Relaxed point defects in Mo3C2 (R-3c)

Each is one defect in a periodic cell, named by the atoms that it adds and removes. Nearby atoms may have rearranged, and its site needn't be the most stable one. Unless it was free, the lattice is the bulk crystal's, which may come from another functional.

One interstitial C atom (C33Mo48), relaxed in r2SCAN with the lattice free:
81
Lattice="5.1563 8.931 0 0 -17.8619 -0.0001 0 -29.7699 -10.1964" pbc="T T T"
C 5.155 -35.719 -10.092
C 2.58 -31.248 -10.092
C 5.151 -26.782 -10.092
Mo 0.876 -40.234 -8.957
Mo 3.474 -23.764 -8.957
Mo 3.38 -20.818 -8.957
Mo 0.913 -37.189 -8.921
Mo 3.407 -35.772 -8.917
Mo 0.823 -34.173 -8.917
Mo 3.5 -32.735 -8.917
Mo 0.843 -31.304 -8.921
Mo 3.413 -29.715 -8.925
Mo 0.909 -28.276 -8.925
Mo 3.408 -26.827 -8.925
Mo 0.818 -25.255 -8.921
C 0.008 -38.691 -7.772
C 2.576 -34.226 -7.761
C 2.571 -25.288 -7.772
C 5.151 -20.839 -7.772
C 2.576 -22.318 -7.655
C 2.576 -28.272 -7.549
C 0.002 -23.798 -7.538
C 5.145 -23.808 -7.538
C 2.582 -19.349 -7.538
Mo 1.74 -32.784 -6.385
Mo 1.653 -29.764 -6.393
Mo 4.33 -28.326 -6.393
Mo 1.746 -26.727 -6.393
Mo 4.24 -25.31 -6.389
Mo 1.773 -23.818 -6.352
Mo 4.277 -22.264 -6.352
Mo 1.679 -20.872 -6.352
Mo 4.335 -19.382 -6.389
Mo 1.745 -17.81 -6.385
Mo 4.244 -16.361 -6.385
Mo 4.31 -13.332 -6.389
C 0.002 -17.855 -5.218
C 5.155 -17.849 -5.218
C 2.573 -13.389 -5.218
C 2.576 -22.318 -5.079
C 2.575 -25.29 -5.006
C 0.003 -20.831 -5.006
C 5.151 -20.833 -5.006
C 2.576 -16.364 -5.007
Mo 0.824 -25.351 -3.818
Mo 0.893 -22.3 -3.781
Mo 3.434 -20.87 -3.781
Mo 0.827 -19.285 -3.818
Mo 3.488 -17.852 -3.843
Mo 0.833 -16.41 -3.843
Mo 3.409 -14.832 -3.843
Mo 0.922 -13.389 -3.818
Mo 3.421 -11.966 -3.836
Mo 0.807 -10.364 -3.836
Mo 3.502 -8.902 -3.836
Mo 3.402 -5.923 -3.781
C 2.57 -19.326 -2.66
C 0.015 -14.878 -2.66
C 5.145 -14.889 -2.66
C 2.576 -10.41 -2.701
C 0.008 -17.84 -2.453
C 2.583 -13.403 -2.453
C 5.138 0.011 -2.453
C 2.576 -4.457 -2.412
Mo 1.744 -17.897 -1.27
Mo 1.665 -14.877 -1.27
Mo 4.326 -13.444 -1.295
Mo 1.719 -11.859 -1.332
Mo 4.26 -10.429 -1.332
Mo 1.751 -8.944 -1.332
Mo 4.329 -7.378 -1.295
Mo 1.651 -5.965 -1.277
Mo 4.346 -4.503 -1.277
Mo 1.732 -2.901 -1.277
Mo 4.231 -1.478 -1.295
Mo 4.32 1.543 -1.27
C 0.002 -11.896 -0.108
C 2.578 -7.439 -0.108
C 2.576 1.497 -0.106
C 5.15 5.964 -0.108
C 2.576 -10.41 -0.034
